Relaxed surfaces of Ba2F2Se (I4/mmm)

Miller indices refer to the conventional cell with roughly a = 4.2 Å, c = 14.0 Å. A slab's termination, or an adsorbate's site, needn't be the most stable one. Unless it was free, the lattice is the bulk crystal's, which may come from another functional.

A (001) slab with Ba2F4 beyond the crystal's formula (6 Ba, 8 F and 2 Se atoms), relaxed in r2SCAN+rVV10:
16
Lattice="5.918 0 0 0 5.918 0 0 0 25.7851" pbc="T T F"
Ba 0 0 8.228
F 1.444 1.444 9.453
F 4.474 1.444 9.453
F 1.444 4.474 9.453
F 4.474 4.474 9.453
Ba 2.959 0 11.031
Ba 0 2.959 11.031
Se 0 0 12.893
Se 2.959 2.959 12.893
Ba 2.959 0 14.754
Ba 0 2.959 14.754
F 1.444 1.444 16.333
F 4.474 1.444 16.333
F 1.444 4.474 16.333
F 4.474 4.474 16.333
Ba 0 0 17.557

A (001) slab (8 Ba, 8 F and 4 Se atoms), relaxed in r2SCAN+rVV10:
20
Lattice="5.918 0 0 0 5.918 0 0 0 29.4929" pbc="T T F"
Se 0 0 8.469
Ba 2.959 0 9.766
Ba 0 2.959 9.766
F 1.548 1.548 11.323
F 4.37 1.548 11.323
F 1.548 4.37 11.323
F 4.37 4.37 11.323
Ba 0 0 12.795
Ba 2.959 2.959 12.977
Se 2.959 0 14.746
Se 0 2.959 14.746
Ba 2.959 2.959 16.516
Ba 0 0 16.698
F 1.548 1.548 18.17
F 4.37 1.548 18.17
F 1.548 4.37 18.17
F 4.37 4.37 18.17
Ba 2.959 0 19.727
Ba 0 2.959 19.727
Se 0 0 21.024

A (001) slab with Ba2F2 beyond the crystal's formula (4 Ba, 4 F and 1 Se atoms, net moment 2 μB), relaxed in r2SCAN+rVV10:
9
Lattice="4.1846 0 0 0 4.1846 0 0 0 25.7851" pbc="T T F"
Ba 0 0 7.892
F 2.092 0 9.466
F 0 2.092 9.466
Ba 2.092 2.092 11.035
Se 0 0 12.893
Ba 2.092 2.092 14.75
F 2.092 0 16.319
F 0 2.092 16.319
Ba 0 0 17.893
